Relaxed structures from a DFT study of Bi on W's site at the 1/2⟨111⟩ edge dislocation in W (Im-3m)

They can include metastable forms and reference structures, such as a clean host or a free molecule. Learned potentials proposed many of the starting structures, and made any amorphous part.

The defect in the dipole's cell (BiW608), relaxed in PBEsol with the first 428 atoms held:
609
Lattice="39.8148 0 0 0.4843 31.2347 -2.5757 0 0 7.7272" pbc="T T T"
W 0.711 15.689 -1.291
W 3.355 15.82 -1.294
W 16.659 15.759 -1.286
W 6.01 15.929 -1.294
W 14.012 15.882 -1.284
W 8.679 15.984 -1.291
W 11.351 15.967 -1.287
W 0.592 20.234 -1.29
W 3.272 20.339 -1.292
W 16.762 20.297 -1.286
W 5.967 20.417 -1.292
W 11.377 20.444 -1.288
W 14.076 20.389 -1.286
W 8.672 20.455 -1.29
W 0.388 24.712 -1.285
W 3.152 24.807 -1.289
W 16.925 24.777 -1.291
W 5.909 24.88 -1.291
W 8.663 24.918 -1.29
W 11.415 24.911 -1.289
W 14.168 24.861 -1.289
W 22.781 28.905 -1.29
W 19.92 29.047 -1.291
W 37.164 28.962 -1.287
W 40.011 29.091 -1.287
W 3.028 29.21 -1.289
W 17.08 29.177 -1.29
W 5.849 29.31 -1.29
W 14.257 29.289 -1.29
W 8.653 29.368 -1.291
W 11.45 29.361 -1.29
W 5.374 9.097 -0.057
W 7.901 9.272 -0.063
W 0.574 0.068 -0.001
W 17.627 0.074 -0.002
W 3.426 0.197 -0.001
W 14.772 0.211 -0.003
W 6.273 0.311 -0.003
W 11.928 0.324 0
W 9.102 0.365 -0.002
W 26.237 4.12 -0.001
W 29.012 4.095 0
W 31.789 4.123 0.001
W 23.455 4.192 0
W 34.573 4.195 0
W 20.657 4.295 0.002
W 37.372 4.295 -0.003
W 0.37 4.408 -0.006
W 17.84 4.415 0.005
W 3.21 4.536 -0.01
W 14.991 4.553 0.006
W 6.105 4.687 -0.01
W 12.079 4.715 -0.001
W 9.093 4.819 0
W 23.569 8.638 -0.002
W 26.292 8.576 -0.002
W 29.019 8.553 -0.001
W 31.748 8.574 0.001
W 34.474 8.634 0.002
W 20.855 8.729 0.001
W 37.193 8.722 -0.002
W 18.154 8.838 0.008
W 39.901 8.827 -0.008
W 2.76 8.949 -0.023
W 15.489 8.968 0.026
W 10.375 9.293 0.041
W 18.364 13.384 -0.001
W 39.701 13.363 0
W 2.523 13.502 -0.004
W 15.731 13.528 0.002
W 5.157 13.643 -0.005
W 7.801 13.742 -0.004
W 13.098 13.666 0.002
W 10.452 13.753 0
W 2.43 18.047 -0.005
W 5.097 18.148 -0.005
W 15.82 18.071 0.002
W 7.779 18.21 -0.003
W 10.468 18.217 0
W 13.151 18.166 0.002
W 2.308 22.552 -0.002
W 5.031 22.632 -0.004
W 15.933 22.578 -0.001
W 7.758 22.681 -0.003
W 10.486 22.687 -0.001
W 13.212 22.651 0
W 18.875 26.91 -0.005
W 39.164 26.873 0.003
W 2.158 26.983 0
W 16.072 27.02 -0.002
W 4.952 27.076 -0.002
W 7.733 27.134 -0.003
W 10.508 27.145 -0.002
W 13.285 27.104 -0.001
W 27.611 30.897 -0.001
W 30.434 30.887 0.001
W 24.773 30.992 0
W 33.269 30.965 0
W 21.919 31.124 0
W 36.119 31.087 -0.002
W 38.972 31.217 -0.001
W 12.895 9.13 0.063
W 7.845 6.914 1.249
W 25.276 1.925 1.288
W 28.078 1.872 1.288
W 30.875 1.887 1.288
W 22.458 2.027 1.288
W 33.685 1.962 1.288
W 36.509 2.071 1.286
W 19.623 2.152 1.289
W 39.346 2.193 1.285
W 2.385 2.325 1.284
W 16.77 2.29 1.288
W 13.895 2.44 1.286
W 5.261 2.468 1.286
W 8.141 2.579 1.282
W 11.014 2.568 1.288
W 28.098 6.325 1.287
W 30.85 6.332 1.288
W 22.591 6.436 1.289
W 25.346 6.362 1.287
W 33.605 6.383 1.288
W 19.829 6.534 1.292
W 36.365 6.465 1.286
W 17.058 6.646 1.3
W 39.13 6.564 1.281
W 2.091 6.674 1.271
W 4.908 6.789 1.259
W 14.248 6.765 1.31
W 11.331 6.902 1.325
W 36.219 10.936 1.29
W 20.054 11.022 1.287
W 38.894 11.047 1.287
W 17.401 11.149 1.293
W 1.731 11.175 1.279
W 4.355 11.326 1.27
W 14.775 11.3 1.302
W 6.958 11.479 1.267
W 9.565 11.543 1.288
W 12.173 11.461 1.306
W 1.592 15.734 1.284
W 17.539 15.714 1.289
W 14.896 15.844 1.292
W 4.239 15.86 1.281
W 12.24 15.945 1.29
W 6.899 15.955 1.283
W 9.57 15.986 1.287
W 1.483 20.271 1.284
W 17.653 20.261 1.288
W 4.169 20.369 1.283
W 6.868 20.435 1.285
W 12.278 20.431 1.289
W 14.973 20.361 1.29
W 9.574 20.457 1.287
W 1.309 24.746 1.289
W 17.845 24.745 1.283
W 4.072 24.835 1.286
W 15.086 24.836 1.286
W 6.828 24.898 1.285
W 9.58 24.921 1.286
W 12.332 24.899 1.287
W 35.253 28.87 1.289
W 20.871 29.001 1.285
W 38.115 29.006 1.289
W 1.141 29.131 1.288
W 18.025 29.135 1.285
W 3.97 29.246 1.286
W 6.786 29.336 1.285
W 12.383 29.343 1.285
W 15.196 29.255 1.286
W 9.586 29.374 1.285
W 3.644 8.994 2.544
W 6.228 9.16 2.504
W 8.746 9.3 2.54
W 18.579 0.028 2.575
W 1.525 0.112 2.575
W 4.377 0.238 2.574
W 15.724 0.166 2.573
W 7.218 0.338 2.571
W 12.874 0.291 2.574
W 10.042 0.362 2.574
W 27.163 4.106 2.575
W 29.937 4.099 2.576
W 32.716 4.143 2.576
W 24.384 4.164 2.575
W 35.505 4.226 2.575
W 21.591 4.258 2.577
W 38.308 4.331 2.572
W 1.313 4.449 2.568
W 18.781 4.373 2.579
W 15.946 4.505 2.583
W 4.167 4.583 2.566
W 7.089 4.737 2.574
W 13.058 4.661 2.581
W 10.076 4.81 2.566
W 24.476 8.614 2.573
W 27.2 8.563 2.574
W 29.928 8.555 2.576
W 32.656 8.59 2.577
W 21.758 8.696 2.575
W 35.381 8.661 2.577
W 19.052 8.8 2.581
W 38.098 8.755 2.572
W 0.982 8.865 2.564
W 16.375 8.921 2.593
W 13.754 9.07 2.625
W 11.222 9.255 2.642
W 19.244 13.339 2.574
W 37.936 13.276 2.577
W 0.766 13.408 2.574
W 16.608 13.479 2.577
W 3.401 13.55 2.571
W 13.976 13.623 2.578
W 6.037 13.683 2.571
W 11.336 13.732 2.577
W 8.685 13.758 2.573
W 0.66 17.966 2.572
W 16.705 18.033 2.577
W 3.317 18.084 2.57
W 14.043 18.138 2.578
W 5.99 18.174 2.571
W 8.675 18.219 2.573
W 11.364 18.205 2.576
W 0.498 22.487 2.577
W 16.838 22.548 2.574
W 3.215 22.581 2.572
W 14.12 22.63 2.576
W 5.939 22.653 2.572
W 8.667 22.688 2.573
W 11.395 22.68 2.575
W 19.814 26.871 2.57
W 40.102 26.911 2.577
W 3.09 27.016 2.574
W 17.005 26.986 2.572
W 5.88 27.1 2.573
W 8.658 27.144 2.573
W 11.433 27.137 2.574
W 14.212 27.08 2.574
W 28.553 30.881 2.576
W 31.377 30.904 2.578
W 25.72 30.953 2.575
W 34.218 31.004 2.575
W 22.871 31.078 2.576
W 37.07 31.13 2.574
W 20.015 31.216 2.575
W 3.022 6.712 3.841
W 5.87 6.835 3.829
W 5.223 11.382 3.842
W 7.826 11.514 3.846
W 26.212 1.9 3.864
W 29.01 1.869 3.864
W 31.81 1.906 3.864
W 23.399 1.989 3.863
W 34.625 1.996 3.863
W 20.57 2.109 3.864
W 37.454 2.111 3.861
W 0.48 2.236 3.86
W 17.724 2.243 3.864
W 3.342 2.372 3.86
W 14.856 2.39 3.862
W 6.223 2.512 3.862
W 11.973 2.532 3.86
W 9.099 2.584 3.859
W 26.263 6.345 3.862
W 29.015 6.322 3.863
W 31.768 6.345 3.864
W 23.51 6.408 3.863
W 34.524 6.407 3.863
W 20.75 6.499 3.866
W 37.286 6.497 3.86
W 0.238 6.599 3.854
W 17.984 6.607 3.872
W 15.193 6.724 3.884
W 8.96 6.919 3.85
W 12.319 6.864 3.899
W 20.943 10.983 3.861
W 37.113 10.971 3.865
W 18.283 11.105 3.866
W 39.78 11.088 3.86
W 2.609 11.222 3.852
W 15.648 11.246 3.874
W 13.041 11.413 3.883
W 10.437 11.53 3.874
W 39.646 15.643 3.862
W 18.419 15.668 3.863
W 2.473 15.778 3.858
W 15.778 15.802 3.867
W 5.124 15.897 3.857
W 13.127 15.916 3.867
W 7.788 15.974 3.86
W 10.46 15.981 3.864
W 2.377 20.306 3.859
W 15.868 20.331 3.865
W 5.068 20.395 3.859
W 7.77 20.447 3.861
W 13.178 20.412 3.865
W 10.476 20.453 3.863
W 18.767 24.71 3.857
W 39.28 24.678 3.868
W 2.231 24.778 3.863
W 16.005 24.808 3.861
W 4.99 24.859 3.861
W 7.746 24.911 3.861
W 10.498 24.919 3.862
W 13.25 24.882 3.862
W 36.209 28.917 3.865
W 21.824 28.954 3.861
W 39.063 29.049 3.864
W 18.971 29.092 3.86
W 2.086 29.171 3.863
W 16.137 29.217 3.861
W 4.91 29.28 3.861
W 13.319 29.319 3.861
W 7.72 29.356 3.861
W 10.518 29.371 3.861
W 16.676 0.12 5.149
W 5.325 0.277 5.149
W 13.822 0.253 5.149
W 8.161 0.356 5.148
W 36.438 4.259 5.149
W 39.246 4.369 5.146
W 2.259 4.491 5.142
W 5.133 4.634 5.141
W 11.078 4.768 5.137
W 25.384 8.593 5.149
W 39.001 8.79 5.146
W 1.873 8.905 5.135
W 4.513 9.043 5.108
W 7.064 9.223 5.073
W 20.125 13.295 5.148
W 1.645 13.455 5.149
W 4.278 13.598 5.146
W 6.918 13.717 5.147
W 1.544 18.008 5.147
W 4.206 18.118 5.146
W 6.884 18.195 5.147
W 17.742 22.515 5.148
W 4.122 22.608 5.147
W 6.848 22.669 5.148
W 20.755 26.829 5.144
W 17.939 26.949 5.147
W 6.806 27.119 5.148
W 9.583 27.148 5.149
W 15.141 27.052 5.149
W 39.438 0.025 5.15
W 2.475 0.155 5.151
W 10.984 0.347 5.151
W 25.311 4.14 5.151
W 28.088 4.098 5.151
W 30.863 4.108 5.152
W 22.524 4.224 5.152
W 33.644 4.167 5.151
W 19.72 4.334 5.154
W 16.896 4.459 5.158
W 14.028 4.606 5.156
W 8.095 4.783 5.159
W 28.11 8.556 5.15
W 30.838 8.562 5.152
W 33.565 8.611 5.153
W 22.663 8.666 5.15
W 36.287 8.69 5.151
W 19.952 8.763 5.154
W 17.263 8.878 5.163
W 14.616 9.017 5.187
W 12.057 9.2 5.225
W 9.556 9.3 5.156
W 38.819 13.319 5.152
W 17.486 13.431 5.151
W 14.854 13.577 5.154
W 12.218 13.703 5.154
W 9.568 13.762 5.15
W 17.589 17.992 5.153
W 14.932 18.106 5.154
W 9.572 18.221 5.15
W 12.259 18.189 5.153
W 1.403 22.52 5.151
W 15.027 22.606 5.151
W 9.577 22.69 5.15
W 12.304 22.668 5.151
W 38.225 26.834 5.155
W 1.223 26.947 5.152
W 4.022 27.047 5.15
W 12.358 27.123 5.15
W 26.667 30.92 5.15
W 29.493 30.878 5.151
W 32.322 30.931 5.152
W 23.822 31.034 5.152
W 35.168 31.045 5.15
W 20.968 31.17 5.151
W 38.021 31.173 5.15
W 27.145 1.883 6.44
W 29.943 1.875 6.44
W 32.746 1.932 6.439
W 24.338 1.955 6.439
W 35.567 2.032 6.438
W 21.515 2.067 6.44
W 18.675 2.197 6.44
W 38.399 2.151 6.436
W 1.431 2.28 6.436
W 15.814 2.339 6.439
W 4.301 2.42 6.437
W 12.933 2.49 6.436
W 7.182 2.55 6.436
W 10.057 2.582 6.439
W 27.181 6.332 6.438
W 29.933 6.325 6.439
W 24.428 6.383 6.439
W 32.686 6.362 6.44
W 35.444 6.435 6.438
W 21.671 6.467 6.441
W 38.208 6.53 6.435
W 1.163 6.636 6.426
W 18.907 6.569 6.446
W 3.961 6.749 6.413
W 6.849 6.882 6.393
W 21.835 10.947 6.436
W 38.005 11.008 6.439
W 0.849 11.131 6.433
W 19.167 11.063 6.44
W 16.523 11.196 6.447
W 3.483 11.273 6.424
W 6.089 11.435 6.417
W 8.694 11.537 6.429
W 16.128 6.685 6.456
W 13.293 6.811 6.466
W 10.273 6.922 6.451
W 13.906 11.357 6.457
W 11.304 11.501 6.455
W 27.289 19.747 -1.315
W 24.68 19.889 -1.31
W 22.067 20.047 -1.305
W 35.121 19.969 -1.27
W 37.753 20.111 -1.281
W 19.424 20.181 -1.29
W 25.293 24.437 -1.322
W 28.301 24.352 -1.288
W 34.639 24.498 -1.26
W 22.463 24.561 -1.309
W 37.435 24.606 -1.275
W 19.687 24.675 -1.297
W 28.536 28.666 -1.29
W 31.415 28.697 -1.288
W 25.659 28.758 -1.287
W 34.296 28.823 -1.287
W 29.932 19.705 -1.22
W 32.521 19.809 -1.249
W 31.753 24.359 -1.242
W 26.532 22.059 -0.086
W 26.333 13.045 -0.001
W 29.024 13.017 -0.001
W 31.717 13.038 0
W 23.662 13.136 -0.004
W 34.392 13.122 0.002
W 37.054 13.233 0.003
W 21.006 13.251 -0.004
W 26.367 17.529 -0.009
W 29.029 17.465 -0.001
W 31.692 17.514 0.007
W 34.325 17.641 0.006
W 23.736 17.665 -0.009
W 21.107 17.812 -0.004
W 36.956 17.786 0.003
W 18.47 17.948 0
W 39.594 17.922 -0.002
W 29.042 21.969 -0.012
W 23.971 22.229 -0.045
W 34.092 22.2 0.049
W 36.728 22.337 0.018
W 21.329 22.367 -0.017
W 18.643 22.481 -0.005
W 39.412 22.452 0.004
W 27.508 26.494 0.02
W 30.506 26.476 -0.019
W 24.563 26.642 -0.008
W 33.464 26.611 0.01
W 21.697 26.787 -0.01
W 36.339 26.752 0.009
W 31.541 22.032 0.084
W 28.131 19.717 1.214
W 25.543 19.834 1.246
W 26.268 24.381 1.248
W 25.417 10.83 1.284
W 28.12 10.786 1.287
W 30.827 10.793 1.288
W 33.531 10.844 1.291
W 22.727 10.912 1.284
W 28.13 15.245 1.28
W 25.471 15.328 1.281
W 30.812 15.256 1.288
W 33.476 15.341 1.294
W 22.815 15.439 1.28
W 36.127 15.462 1.292
W 20.177 15.575 1.285
W 38.767 15.597 1.288
W 30.775 19.732 1.31
W 33.385 19.86 1.309
W 22.941 19.998 1.269
W 35.995 20.019 1.304
W 20.308 20.138 1.28
W 38.636 20.154 1.289
W 29.64 24.356 1.284
W 32.731 24.409 1.327
W 23.397 24.525 1.261
W 35.577 24.533 1.31
W 20.61 24.638 1.275
W 38.359 24.643 1.297
W 26.619 28.718 1.29
W 29.498 28.664 1.29
W 32.374 28.733 1.287
W 23.737 28.856 1.287
W 29.93 17.416 2.545
W 27.366 22.004 2.489
W 24.829 22.185 2.511
W 27.23 13.031 2.573
W 29.922 13.017 2.576
W 24.55 13.102 2.572
W 32.607 13.065 2.576
W 21.889 13.21 2.572
W 35.281 13.156 2.578
W 27.25 17.501 2.564
W 24.608 17.613 2.562
W 32.572 17.554 2.579
W 35.202 17.69 2.582
W 21.984 17.766 2.571
W 37.836 17.831 2.576
W 19.348 17.903 2.574
W 29.86 22.036 2.573
W 34.961 22.247 2.612
W 22.215 22.321 2.553
W 19.54 22.445 2.567
W 37.62 22.379 2.587
W 28.517 26.446 2.584
W 31.508 26.511 2.577
W 25.531 26.588 2.567
W 22.647 26.741 2.566
W 34.43 26.661 2.585
W 37.284 26.794 2.583
W 32.381 22.082 2.654
W 26.34 19.793 3.827
W 23.797 19.945 3.839
W 27.254 24.359 3.816
W 24.342 24.483 3.836
W 21.535 24.599 3.847
W 26.316 10.81 3.861
W 29.022 10.783 3.863
W 31.729 10.805 3.864
W 23.623 10.881 3.859
W 34.427 10.873 3.867
W 29.027 15.235 3.863
W 26.349 15.285 3.855
W 31.706 15.274 3.87
W 23.697 15.398 3.856
W 34.361 15.379 3.87
W 21.056 15.529 3.859
W 37.007 15.507 3.866
Bi 29.031 19.707 3.859
W 31.723 19.768 3.899
W 34.266 19.916 3.888
W 21.179 20.095 3.854
W 36.882 20.067 3.872
W 18.54 20.221 3.862
W 39.52 20.194 3.864
W 30.759 24.344 3.907
W 33.69 24.456 3.894
W 36.508 24.569 3.881
W 27.579 28.68 3.862
W 30.456 28.667 3.867
W 24.698 28.806 3.863
W 33.335 28.776 3.864
W 25.444 13.075 5.149
W 22.775 13.171 5.148
W 25.488 17.573 5.146
W 22.86 17.716 5.143
W 28.213 22.04 5.137
W 25.689 22.117 5.078
W 23.099 22.277 5.117
W 20.436 22.407 5.14
W 29.503 26.435 5.149
W 26.511 26.536 5.149
W 23.601 26.694 5.142
W 28.127 13.02 5.15
W 30.819 13.026 5.153
W 33.503 13.09 5.154
W 36.168 13.194 5.154
W 28.128 17.421 5.181
W 30.808 17.488 5.161
W 33.453 17.591 5.163
W 36.079 17.74 5.155
W 20.228 17.858 5.15
W 38.715 17.877 5.152
W 30.703 21.98 5.226
W 33.235 22.155 5.22
W 35.842 22.292 5.176
W 38.516 22.416 5.16
W 32.495 26.56 5.161
W 35.387 26.707 5.161
W 27.218 10.796 6.438
W 29.924 10.784 6.439
W 32.63 10.823 6.441
W 24.517 10.851 6.435
W 35.325 10.902 6.442
W 29.923 15.242 6.446
W 27.242 15.263 6.438
W 32.585 15.313 6.444
W 24.581 15.358 6.432
W 35.244 15.418 6.446
W 21.934 15.483 6.434
W 19.297 15.621 6.438
W 37.887 15.552 6.441
